Relaxed structures from a DFT study of these cases:
- N on Si's site with added H near the interface of SiO2 on Si(001)
- N on Si's site near the interface of SiO2 on Si(001)

They can include metastable forms and reference structures, such as a clean host or a free molecule. Learned potentials proposed many of the starting structures, and made any amorphous part.

A periodic cell (H6NO86Si165, net moment 1 μB), relaxed in r2SCAN:
258
Lattice="12.1738 0 0 0 12.1738 0 -0.3008 0.1299 29.8115" pbc="T T T"
O 0.986 8.336 0.007
O 6 6.077 0.114
Si 9.385 11.259 0.111
O 3.842 1.394 0.221
Si 2.483 8.955 0.412
Si 2.292 0.928 0.548
O 10.449 10.106 0.485
Si 4.511 5.556 0.645
Si 11.745 7.687 0.634
Si 7.142 10.574 0.639
Si 5.319 1.928 0.711
Si 11.938 3.916 0.738
Si 7.488 6.624 0.682
Si 9.59 3.294 0.901
O 9.897 0.322 1.007
Si 2.354 10.987 1.694
Si 3.546 7.346 1.831
Si 6.145 0.087 1.939
Si 7.236 8.599 1.945
Si 10.935 9.444 1.929
Si 1.146 2.439 1.955
Si 8.445 4.975 2.043
Si 12.129 5.878 1.984
Si 4.85 3.743 2.082
Si 9.69 1.403 2.223
Si 0.543 10.424 3.175
Si 4.207 11.565 3.163
Si 2.947 3.145 3.325
Si 1.791 6.648 3.265
Si 5.356 8.015 3.251
Si 9.073 9.11 3.345
Si 7.837 0.7 3.447
Si 6.675 4.295 3.419
Si 10.28 5.563 3.393
Si 11.612 1.786 3.454
Si 3.572 1.227 4.576
Si 1.155 8.557 4.552
Si 4.791 9.808 4.647
Si 10.912 3.686 4.697
Si 2.392 4.925 4.729
Si 6.025 6.188 4.655
Si 8.481 10.98 4.691
Si -0.02 12.118 4.737
Si 7.239 2.497 4.799
Si 9.688 7.354 4.765
Si 1.804 0.617 6.036
Si 5.362 1.849 6.025
Si 4.228 5.537 6.047
Si 11.554 7.98 6.031
Si 2.961 9.165 5.982
Si 6.64 10.372 6.032
Si 9.105 3.083 6.086
Si 0.552 4.315 6.058
Si 7.841 6.743 6.068
Si 10.297 11.58 6.08
Si 6.023 0.037 7.376
Si 9.713 1.264 7.436
Si 1.169 2.467 7.388
Si 4.799 3.686 7.393
Si 8.477 4.912 7.42
Si -0.04 6.145 7.405
Si 3.596 7.363 7.386
Si 7.264 8.56 7.434
Si 10.911 9.762 7.435
Si 2.384 10.97 7.395
Si 7.852 0.648 8.742
Si 6.641 4.274 8.743
Si 4.207 11.596 8.738
Si 11.536 1.908 8.802
Si 2.976 3.089 8.762
Si 10.312 5.532 8.774
Si 1.783 6.739 8.762
Si 5.426 7.947 8.762
Si 9.105 9.131 8.821
Si 0.555 10.396 8.776
Si -0.056 0.061 10.126
Si 3.582 1.248 10.104
Si 7.25 2.467 10.115
Si 2.395 4.916 10.133
Si 6.044 6.1 10.106
Si 1.15 8.552 10.119
Si 4.832 9.789 10.091
Si 8.463 11.002 10.104
Si 10.954 3.762 10.194
Si 9.73 7.287 10.208
Si 2.997 9.17 11.408
Si 1.759 0.654 11.49
Si 5.407 1.858 11.46
Si 9.074 3.109 11.472
Si 4.229 5.495 11.482
Si 7.85 6.681 11.509
Si 6.635 10.409 11.461
Si 10.277 11.628 11.462
Si 0.637 4.385 11.606
Si 11.585 7.891 11.582
Si 3.69 7.391 12.721
Si 9.671 1.291 12.817
Si 7.227 8.559 12.773
Si 10.848 9.767 12.772
Si 2.343 10.947 12.772
Si 6.007 12.228 12.833
Si 1.182 2.48 12.882
Si 4.793 3.654 12.851
Si 8.436 4.858 12.914
Si 0.129 6.17 13.138
Si 5.413 8.001 14.145
Si 9.011 9.187 14.129
Si 0.544 10.181 14.085
Si 4.131 11.602 14.128
Si 7.835 0.732 14.18
Si 11.488 1.87 14.19
Si 10.338 5.479 14.196
Si 2.967 3.163 14.269
Si 6.559 4.23 14.285
N 1.242 6.557 14.544
Si 2.171 5.206 15.385
Si 9.664 7.351 15.437
Si 1.056 8.17 15.408
Si -0.107 12.089 15.358
Si 5.919 6.169 15.486
Si 4.758 9.792 15.52
Si 8.364 11.042 15.465
Si 3.535 1.161 15.63
Si 10.852 3.658 15.636
Si 7.111 2.379 15.747
Si 7.882 6.572 16.67
Si 2.795 9.191 16.693
Si 10.32 11.36 16.703
Si 1.74 12.195 16.75
Si 4.053 5.707 16.828
Si 11.284 8.344 16.827
Si 6.409 10.916 16.783
Si 8.829 3.531 16.896
Si 0.618 4.274 16.867
Si 5.496 1.042 16.99
O 8.239 5.045 17.145
O 10.857 9.878 17.143
O 2.124 10.632 17.06
H 4.25 4.332 17.385
O 0.371 5.638 17.711
O 7.824 7.617 17.922
H 10.128 12.194 17.921
O 1.113 3.162 17.956
O 1.357 0.585 18.235
O 3.026 8.447 18.154
O 6.833 10.144 18.185
O 9.183 3.087 18.434
O 11.364 7.788 18.363
Si 4.079 7.292 18.625
Si 6.981 8.657 18.818
Si 11.661 6.298 18.88
O 5.495 8.032 18.93
Si 1.594 2 18.971
O 10.28 5.488 19.019
Si 4.602 1.328 19.201
O 3.188 2.164 19.244
Si 9.61 4.139 19.601
O 4.322 12.001 19.799
O 3.676 6.692 20.106
O 5.618 2.119 20.188
O 0.362 6.298 20.216
O 7.777 8.799 20.215
O 0.739 1.981 20.348
O 10.733 3.418 20.472
O 8.341 4.595 20.456
H 2.114 11.005 20.575
O 6.032 5.717 20.802
Si 3.442 11.389 21.046
O 10.571 0.865 21.116
O 7.996 1.491 21.103
Si 11.517 2.193 21.138
H 2.369 7.961 21.07
O 8.671 11.147 21.088
Si 4.659 6.352 21.377
Si 6.532 2.024 21.519
Si 7.219 4.914 21.545
Si 8.089 9.699 21.525
Si 9.093 0.428 21.636
Si 0.514 6.933 21.686
O 4.181 10.102 21.688
O 1.7 8.026 21.759
O 6.668 3.511 22.145
O 11.302 7.653 22.075
O 3.321 0.359 22.19
O 5.017 7.702 22.18
O 3.962 5.242 22.32
O 6.698 9.816 22.328
O 9.184 9.055 22.505
O 5.843 1.053 22.628
Si 5.207 9.255 22.589
O 11.777 2.655 22.67
O 0.769 5.673 22.665
O 7.747 5.828 22.775
Si 4.317 1.129 23.199
O 3.887 2.68 23.166
O 9.973 4.595 23.176
Si 10.366 8.25 23.23
O 9.028 0.466 23.255
Si 3.86 4.227 23.58
Si 10.99 3.505 23.807
Si 8.944 5.65 23.853
O 9.699 7.053 24.103
Si 1.062 5.286 24.195
O 11.268 9.154 24.234
O 4.962 9.421 24.191
O 2.445 4.484 24.305
O 11.301 0.244 24.463
Si 9.839 0.917 24.57
O 4.234 0.44 24.67
O 10.061 2.512 24.677
O -0.107 4.288 24.726
O 5.035 4.51 24.666
O 1.69 11.991 24.967
O 1.121 6.641 25.057
O 4.806 7.048 25.124
O 8.399 5.095 25.261
Si 5.429 8.503 25.447
O 7.055 8.501 25.602
Si 0.216 12.162 25.615
Si 4.946 5.614 25.849
Si 11.172 9.38 25.846
Si 3.083 12.272 25.757
O 9.062 0.449 25.887
O 9.581 9.428 26.11
O -0.253 10.755 26.308
Si 1.113 7.371 26.495
O 2.256 8.518 26.505
O 0.317 1.32 26.577
O 11.861 8.137 26.646
Si 8.063 9.269 26.624
O 2.915 1.394 26.725
Si 7.758 5.075 26.737
O 6.285 5.738 26.734
O 3.31 11.002 26.726
O 3.678 5.255 26.765
O 7.452 10.759 26.819
O 4.815 8.967 26.877
O 7.473 3.556 27.192
Si 8.286 12.098 27.181
Si 3.322 9.476 27.254
Si 1.568 1.928 27.461
O 1.762 3.55 27.622
O 1.391 6.211 27.614
O 8.737 5.889 27.747
O 7.287 1.041 27.767
Si 2.488 5.008 27.82
O 8.159 8.476 28.028
Si 7.306 2.522 28.412
O 9.338 11.727 28.353
Si 8.747 7.159 28.789
O 3.028 9.386 28.845
O 1.296 1.209 28.89
H -0.138 4.281 29.14
H 6.046 10.487 29.212
O 5.917 2.619 29.255
O 3.184 5.155 29.28
O 10.278 7.436 29.32
O 8.586 2.805 29.352

A periodic cell (H6NO86Si165, charge -1), relaxed in r2SCAN:
258
Lattice="12.1738 0 0 0 12.1738 0 -0.3008 0.1299 29.8115" pbc="T T T"
O 0.99 8.338 0.005
O 6.007 6.078 0.113
Si 9.389 11.26 0.114
O 3.851 1.394 0.217
Si 2.487 8.955 0.416
O 10.46 10.113 0.489
Si 2.301 0.927 0.552
Si 4.517 5.557 0.65
Si 11.749 7.689 0.638
Si 7.149 10.574 0.645
Si 5.326 1.928 0.716
Si 11.947 3.917 0.742
Si 7.494 6.625 0.689
Si 9.598 3.299 0.905
O 9.898 0.333 0.995
Si 2.363 10.987 1.698
Si 3.553 7.347 1.833
Si 6.152 0.088 1.944
Si 10.943 9.447 1.934
Si 1.156 2.44 1.956
Si 8.453 4.978 2.047
Si 12.137 5.881 1.985
Si 7.243 8.599 1.951
Si 4.858 3.744 2.086
Si 9.698 1.405 2.224
Si 0.552 10.424 3.181
Si 4.214 11.565 3.17
Si 2.955 3.146 3.33
Si 1.798 6.649 3.269
Si 5.362 8.016 3.256
Si 9.083 9.111 3.349
Si 6.683 4.297 3.423
Si 10.29 5.565 3.397
Si 7.847 0.701 3.45
Si 11.622 1.784 3.453
Si 3.581 1.228 4.583
Si 1.165 8.557 4.559
Si 10.925 3.684 4.697
Si 2.401 4.926 4.734
Si 6.033 6.188 4.662
Si 4.799 9.808 4.653
Si 8.491 10.982 4.696
Si -0.01 12.12 4.742
Si 7.249 2.499 4.802
Si 9.698 7.355 4.771
Si 1.813 0.619 6.044
Si 5.373 1.853 6.029
Si 11.563 7.98 6.038
Si 2.969 9.164 5.991
Si 6.65 10.373 6.036
Si 9.119 3.084 6.086
Si 0.561 4.316 6.063
Si 4.236 5.539 6.054
Si 7.851 6.743 6.073
Si 10.308 11.579 6.087
Si 6.03 0.04 7.378
Si 9.724 1.267 7.441
Si 1.181 2.471 7.396
Si 4.808 3.686 7.399
Si 8.49 4.908 7.421
Si -0.027 6.146 7.412
Si 3.605 7.363 7.397
Si 7.273 8.561 7.437
Si 10.925 9.763 7.444
Si 2.394 10.972 7.402
Si 7.861 0.65 8.743
Si 6.655 4.277 8.742
Si 4.22 11.594 8.743
Si 11.546 1.911 8.809
Si 2.984 3.099 8.774
Si 10.322 5.533 8.778
Si 1.791 6.739 8.777
Si 5.439 7.95 8.767
Si 9.115 9.129 8.825
Si 0.571 10.39 8.789
Si -0.044 0.061 10.13
Si 3.588 1.248 10.105
Si 7.255 2.469 10.116
Si 6.047 6.094 10.105
Si 1.184 8.558 10.143
Si 4.828 9.787 10.099
Si 8.471 11.003 10.105
Si 10.967 3.767 10.204
Si 2.423 4.926 10.155
Si 9.744 7.287 10.215
Si 3.05 9.101 11.445
Si 1.771 0.643 11.498
Si 5.407 1.867 11.463
Si 9.079 3.113 11.473
Si 4.242 5.568 11.503
Si 7.854 6.685 11.501
Si 6.641 10.405 11.455
Si 10.286 11.625 11.462
Si 0.649 4.397 11.618
Si 11.603 7.885 11.586
Si 9.672 1.289 12.814
Si 4.779 3.68 12.829
Si 7.22 8.556 12.774
Si 10.856 9.761 12.772
Si 2.356 10.913 12.754
Si 6.003 12.226 12.825
Si 1.184 2.478 12.883
Si 8.423 4.859 12.914
Si 3.485 7.307 12.86
Si 0.12 6.171 13.16
Si 5.363 7.978 14.06
Si 9.009 9.184 14.116
Si 0.554 10.168 14.084
Si 4.127 11.59 14.121
Si 7.83 0.731 14.171
Si 11.488 1.865 14.192
Si 10.322 5.477 14.194
Si 2.964 3.179 14.266
Si 6.54 4.232 14.276
N 1.089 6.517 14.665
Si 2.153 5.216 15.387
Si 9.655 7.353 15.436
Si 1.02 8.164 15.433
Si -0.109 12.075 15.352
Si 5.908 6.19 15.454
Si 4.755 9.755 15.487
Si 8.357 11.038 15.452
Si 3.529 1.162 15.612
Si 10.845 3.657 15.632
Si 7.101 2.38 15.734
Si 7.865 6.569 16.65
Si 2.787 9.181 16.677
Si 10.307 11.363 16.697
Si 1.741 12.189 16.739
Si 4.054 5.708 16.808
Si 11.261 8.357 16.84
Si 6.392 10.895 16.758
Si 8.819 3.53 16.881
Si 0.616 4.268 16.864
Si 5.489 1.029 16.971
O 8.233 5.045 17.136
O 2.141 10.633 17.058
O 10.816 9.884 17.182
H 4.27 4.342 17.381
O 0.359 5.617 17.733
O 7.805 7.6 17.919
H 10.114 12.222 17.898
O 1.101 3.151 17.96
O 3.026 8.447 18.149
O 1.36 0.573 18.233
O 6.823 10.135 18.17
O 9.166 3.087 18.427
O 11.348 7.783 18.374
Si 4.076 7.287 18.61
Si 6.971 8.65 18.805
Si 11.645 6.292 18.88
Si 1.591 1.989 18.963
O 10.26 5.491 19.036
O 5.486 8.029 18.951
Si 4.602 1.322 19.182
O 3.184 2.153 19.248
Si 9.597 4.132 19.593
O 4.33 11.999 19.802
O 3.666 6.685 20.097
O 5.617 2.115 20.178
O 0.344 6.292 20.222
O 7.776 8.799 20.203
O 0.736 1.967 20.346
O 10.721 3.405 20.463
O 8.332 4.576 20.466
H 2.114 11.004 20.564
O 6.026 5.714 20.803
H 2.358 7.954 21.05
Si 3.44 11.388 21.036
O 10.567 0.858 21.123
O 7.993 1.494 21.112
Si 11.513 2.187 21.128
O 8.659 11.147 21.087
Si 4.648 6.35 21.364
Si 6.522 2.022 21.511
Si 7.208 4.906 21.545
Si 8.082 9.695 21.512
Si 9.087 0.425 21.636
Si 0.509 6.93 21.683
O 4.174 10.103 21.691
O 1.702 8.015 21.753
O 6.649 3.507 22.147
O 11.303 7.657 22.082
O 3.31 0.354 22.188
O 5.003 7.697 22.179
O 3.955 5.239 22.315
O 6.693 9.805 22.32
O 9.18 9.057 22.497
O 5.833 1.049 22.621
Si 5.201 9.249 22.582
O 11.774 2.656 22.661
O 0.763 5.674 22.669
O 7.738 5.819 22.778
Si 4.309 1.124 23.192
O 3.879 2.676 23.168
O 9.974 4.6 23.175
Si 10.358 8.253 23.227
O 9.024 0.455 23.258
Si 3.856 4.225 23.573
Si 10.988 3.503 23.798
Si 8.939 5.65 23.85
O 9.688 7.057 24.1
Si 1.059 5.282 24.196
O 11.258 9.157 24.236
O 4.962 9.418 24.186
O 2.444 4.484 24.305
O 11.302 0.247 24.465
Si 9.837 0.915 24.567
O 4.231 0.436 24.665
O 10.056 2.511 24.667
O -0.108 4.28 24.724
O 5.032 4.508 24.661
O 1.687 11.989 24.967
O 1.117 6.636 25.061
O 4.807 7.046 25.121
O 8.403 5.094 25.262
Si 5.428 8.503 25.443
O 7.055 8.502 25.603
Si 0.215 12.162 25.617
Si 4.945 5.612 25.845
Si 11.169 9.38 25.847
Si 3.083 12.27 25.754
O 9.067 0.45 25.889
O 9.579 9.427 26.116
O -0.255 10.755 26.309
Si 1.113 7.369 26.498
O 2.256 8.516 26.503
O 0.319 1.319 26.58
O 11.861 8.137 26.646
Si 8.06 9.27 26.628
O 2.917 1.393 26.72
Si 7.76 5.077 26.738
O 6.285 5.735 26.729
O 3.308 10.999 26.723
O 3.678 5.255 26.762
O 7.452 10.762 26.816
O 4.814 8.967 26.873
O 7.477 3.558 27.194
Si 8.29 12.098 27.184
Si 3.322 9.474 27.254
Si 1.573 1.927 27.464
O 1.768 3.548 27.622
O 1.394 6.209 27.616
O 8.737 5.896 27.745
O 7.295 1.044 27.769
Si 2.492 5.008 27.823
O 8.155 8.478 28.031
Si 7.314 2.525 28.418
O 9.342 11.719 28.352
Si 8.748 7.162 28.795
O 3.03 9.385 28.843
O 1.306 1.204 28.89
H -0.133 4.281 29.141
H 6.056 10.489 29.215
O 5.924 2.619 29.257
O 3.193 5.156 29.278
O 10.281 7.442 29.319
O 8.595 2.813 29.352

A periodic cell (H6NO86Si165, charge -1), relaxed in r2SCAN:
258
Lattice="12.1738 0 0 0 12.1738 0 -0.3008 0.1299 29.8115" pbc="T T T"
O 0.974 8.335 0.014
O 5.987 6.076 0.118
Si 9.368 11.262 0.118
O 3.829 1.395 0.227
Si 2.471 8.956 0.418
O 10.431 10.109 0.497
Si 2.277 0.93 0.558
Si 11.732 7.689 0.649
Si 7.126 10.573 0.648
Si 5.308 1.925 0.719
Si 4.498 5.556 0.655
Si 7.474 6.621 0.694
Si 11.921 3.916 0.756
Si 9.572 3.295 0.916
O 9.874 0.328 1.01
Si 2.337 10.987 1.702
Si 3.529 7.345 1.84
Si 10.917 9.444 1.942
Si 6.128 0.084 1.951
Si 1.128 2.437 1.971
Si 12.108 5.879 2.002
Si 7.218 8.595 1.955
Si 4.834 3.741 2.09
Si 8.423 4.971 2.062
Si 9.669 1.401 2.237
Si 0.526 10.422 3.188
Si 4.187 11.562 3.176
Si 2.932 3.141 3.339
Si 1.774 6.646 3.279
Si 5.337 8.011 3.263
Si 6.652 4.286 3.44
Si 10.257 5.56 3.414
Si 9.053 9.102 3.359
Si 7.818 0.692 3.463
Si 11.59 1.784 3.471
Si 3.554 1.222 4.593
Si 1.133 8.553 4.568
Si 10.882 3.681 4.722
Si 2.372 4.92 4.744
Si 6.001 6.182 4.673
Si 4.765 9.802 4.66
Si 8.454 10.968 4.707
Si 7.211 2.482 4.823
Si 9.66 7.348 4.789
Si -0.04 12.113 4.752
Si 11.531 7.975 6.05
Si 2.938 9.156 6.001
Si 1.787 0.612 6.051
Si 5.338 1.828 6.059
Si 9.07 3.08 6.115
Si 0.529 4.31 6.075
Si 4.206 5.53 6.067
Si 7.809 6.739 6.095
Si 6.608 10.362 6.051
Si 10.274 11.568 6.089
Si 9.684 1.246 7.446
Si 1.149 2.46 7.402
Si 4.78 3.677 7.412
Si -0.066 6.138 7.425
Si 3.57 7.354 7.411
Si 2.362 10.964 7.412
Si 5.983 12.181 7.422
Si 8.431 4.909 7.457
Si 7.219 8.555 7.46
Si 10.886 9.757 7.454
Si 7.826 0.636 8.763
Si 11.509 1.89 8.801
Si 2.961 3.08 8.774
Si 6.591 4.28 8.799
Si 10.279 5.528 8.791
Si 1.758 6.729 8.786
Si 5.389 7.935 8.808
Si 9.067 9.132 8.827
Si 0.536 10.393 8.793
Si 4.167 11.547 8.799
Si -0.075 0.058 10.142
Si 3.566 1.24 10.119
Si 7.239 2.461 10.136
Si 1.121 8.551 10.137
Si 8.429 10.992 10.129
Si 10.937 3.743 10.186
Si 2.381 4.899 10.151
Si 5.96 6.098 10.19
Si 9.679 7.293 10.211
Si 4.752 9.725 10.188
Si 1.745 0.662 11.503
Si 5.399 1.845 11.471
Si 9.07 3.11 11.483
Si 7.815 6.674 11.53
Si 2.922 9.057 11.545
Si 6.597 10.383 11.487
Si 10.256 11.621 11.478
Si 0.606 4.377 11.585
Si 4.13 5.526 11.601
Si 11.539 7.882 11.559
Si 9.679 1.298 12.832
Si 7.131 8.523 12.807
Si 10.822 9.757 12.782
Si 2.314 10.95 12.779
Si 5.994 12.216 12.848
Si 1.204 2.502 12.896
Si 4.807 3.638 12.866
Si 8.488 4.876 12.932
Si 0.215 6.215 13.038
Si 3.318 7.244 13.031
Si 8.96 9.175 14.121
Si 0.505 10.26 14.105
Si 4.124 11.561 14.139
Si 7.836 0.731 14.18
Si 11.502 1.914 14.201
Si 10.444 5.546 14.178
N 1.746 6.713 14.179
Si 5.279 7.936 14.165
Si 3.025 3.098 14.308
Si 6.593 4.23 14.284
Si 2.37 5.148 15.318
Si 1.115 8.304 15.322
Si 9.703 7.376 15.427
Si -0.101 12.151 15.386
Si 5.956 6.158 15.502
Si 4.76 9.768 15.542
Si 8.373 11.039 15.458
Si 3.566 1.12 15.637
Si 10.911 3.728 15.619
Si 7.146 2.387 15.749
Si 7.926 6.584 16.657
Si 2.78 9.24 16.703
Si 10.325 11.375 16.701
Si 0.723 4.341 16.784
Si 11.351 8.382 16.758
Si 6.425 10.913 16.776
Si 1.759 12.217 16.779
Si 8.884 3.555 16.876
Si 4.149 5.61 16.88
Si 5.528 1.038 16.986
O 8.275 5.058 17.149
O 10.88 9.896 17.13
O 2.191 10.69 17.175
H 4.461 4.303 17.539
O 0.507 5.668 17.695
O 1.196 3.213 17.885
O 7.843 7.619 17.922
H 10.092 12.182 17.93
O 3.014 8.401 18.117
O 1.341 0.641 18.245
O 6.854 10.15 18.185
O 11.464 7.809 18.291
O 9.244 3.114 18.421
Si 4.093 7.277 18.598
Si 11.754 6.326 18.823
Si 6.989 8.659 18.805
Si 1.618 2.066 18.938
O 5.498 8.045 18.915
O 10.375 5.504 18.959
Si 4.621 1.342 19.185
O 3.211 2.182 19.245
Si 9.655 4.194 19.565
O 4.344 12.019 19.805
O 3.691 6.712 20.102
O 5.633 2.133 20.183
O 0.401 6.345 20.197
O 7.777 8.805 20.215
O 0.748 2.083 20.315
O 8.381 4.691 20.4
O 10.718 3.472 20.511
H 2.128 11.035 20.583
O 6.053 5.741 20.788
Si 3.46 11.412 21.044
O 10.599 0.898 21.094
O 8.011 1.479 21.078
Si 11.531 2.24 21.121
H 2.378 8.009 21.071
O 8.722 11.145 21.092
Si 4.68 6.377 21.361
Si 6.559 2.04 21.5
Si 7.259 4.948 21.506
Si 8.102 9.708 21.516
Si 9.127 0.44 21.616
Si 0.534 6.96 21.672
O 4.189 10.12 21.693
O 1.724 8.046 21.776
O 6.735 3.533 22.101
O 11.319 7.673 22.07
O 3.348 0.377 22.197
O 5.046 7.721 22.176
O 3.991 5.266 22.314
O 6.711 9.853 22.32
O 9.178 9.043 22.508
O 5.87 1.093 22.635
Si 5.226 9.276 22.583
O 11.795 2.664 22.668
O 0.775 5.693 22.651
O 7.772 5.847 22.758
O 9.057 0.495 23.238
Si 4.342 1.154 23.199
O 3.904 2.704 23.164
O 9.975 4.589 23.187
Si 10.373 8.252 23.225
Si 3.877 4.252 23.569
Si 11.009 3.51 23.807
Si 8.951 5.654 23.85
O 9.723 7.049 24.105
Si 1.074 5.307 24.179
O 11.263 9.165 24.234
O 4.981 9.435 24.188
O 2.461 4.512 24.29
O 11.317 0.24 24.459
Si 9.859 0.923 24.565
O 4.249 0.467 24.674
O 10.097 2.514 24.695
O -0.088 4.305 24.718
O 5.047 4.528 24.665
O 1.131 6.66 25.045
O 1.705 11.997 24.968
O 4.799 7.063 25.128
O 8.389 5.109 25.258
Si 5.432 8.515 25.448
O 7.059 8.505 25.61
Si 0.23 12.162 25.613
Si 3.097 0.112 25.758
Si 4.946 5.628 25.85
Si 11.174 9.385 25.846
O 9.076 0.445 25.878
O 9.585 9.43 26.122
O -0.243 10.757 26.308
Si 1.12 7.38 26.488
O 2.26 8.531 26.502
O 0.324 1.32 26.575
O 11.865 8.141 26.642
Si 8.064 9.275 26.633
O 2.92 1.403 26.731
Si 7.753 5.09 26.738
O 6.283 5.757 26.737
O 3.321 11.014 26.727
O 3.68 5.255 26.764
O 7.456 10.768 26.815
O 4.817 8.979 26.878
O 7.462 3.573 27.199
Si 8.293 12.106 27.177
Si 3.324 9.487 27.258
Si 1.569 1.932 27.466
O 1.759 3.555 27.62
O 1.395 6.217 27.603
O 7.294 1.056 27.748
O 8.734 5.903 27.746
Si 2.487 5.013 27.819
O 8.152 8.485 28.039
Si 7.299 2.529 28.415
O 9.331 11.732 28.36
Si 8.737 7.165 28.801
O 3.017 9.391 28.846
O 1.29 1.216 28.893
H -0.155 4.282 29.157
H 6.033 10.488 29.218
O 5.907 2.606 29.255
O 3.178 5.159 29.279
O 10.268 7.44 29.329
O 8.575 2.813 29.358
